Relaxed surfaces of DyCuSi (P63/mmc)

Miller indices refer to the conventional cell with roughly a = 4.1 Å, c = 7.4 Å. A slab's termination, or an adsorbate's site, needn't be the most stable one. Unless it was free, the lattice is the bulk crystal's, which may come from another functional.

A (0001) slab (8 Cu, 8 Dy and 8 Si atoms), relaxed in r2SCAN:
24
Lattice="4.1049 0 0 0 7.1099 0 0 0 30.4726" pbc="T T F"
Dy 0 6.993 7.986
Si 2.052 1.204 9.381
Cu 0 2.367 9.491
Cu 2.052 5.87 9.565
Si 0 4.719 9.698
Dy 2.052 3.512 11.395
Dy 0 0.024 11.47
Cu 2.052 1.181 13.324
Si 0 2.357 13.348
Cu 0 4.737 13.256
Si 2.052 5.931 13.344
Dy 2.052 3.575 15.208
Dy 0 7.09 15.265
Si 2.052 1.198 17.124
Cu 0 2.374 17.149
Si 0 4.734 17.129
Cu 2.052 5.927 17.217
Dy 2.052 3.531 19.003
Dy 0 0.043 19.077
Si 2.052 5.946 20.775
Cu 0 4.794 20.908
Cu 2.052 1.188 20.982
Si 0 2.351 21.091
Dy 2.052 3.671 22.486

A (0001) slab with H added as an adsorbate (16 Cu, 16 Dy, 1 H and 16 Si atoms), relaxed in r2SCAN with the first 26 atoms held:
49
Lattice="4.1049 7.1099 0 -4.1049 7.1099 0 0 0 30.4726" pbc="T T F"
Dy 0 6.993 6.736
Dy 0 14.103 6.736
Si -2.052 8.314 8.131
Si 2.052 8.314 8.131
Cu 0 2.367 8.241
Cu 0 9.477 8.241
Cu -2.052 5.87 8.315
Cu 2.052 5.87 8.315
Si 0 4.719 8.448
Si 0 11.829 8.448
Dy -2.052 10.622 10.145
Dy 2.052 10.622 10.145
Dy 0 0.024 10.22
Dy 0 7.134 10.22
Cu 0 4.737 12.006
Cu 0 11.847 12.006
Si 0 2.357 12.098
Si -2.052 5.931 12.094
Si 2.052 5.931 12.094
Cu -2.052 8.291 12.074
Cu 2.052 8.291 12.074
Si 0 9.467 12.098
Dy -2.052 3.575 13.958
Dy 2.052 3.575 13.958
Dy 0 7.09 14.015
Dy 0 14.2 14.015
Si -2.048 8.304 15.848
Si 2.048 8.304 15.848
Si 0 11.849 15.845
Cu 0 2.376 15.933
Si 0 4.736 15.9
Cu 0 9.487 15.884
Cu -2.048 5.927 16.001
Cu 2.048 5.927 16.001
Dy 0 0.023 17.814
Dy -1.996 10.629 17.765
Dy 1.996 10.629 17.765
Dy 0 7.218 17.863
Cu 0 4.787 19.443
Si -2.068 5.948 19.505
Si 2.068 5.948 19.505
Si 0 2.345 19.582
Cu -2.042 8.308 19.763
Cu 2.042 8.308 19.763
Cu 0 11.903 19.778
Si 0 9.507 19.962
Dy -1.817 3.692 21.288
Dy 1.817 3.692 21.288
H 0 3.872 22.564
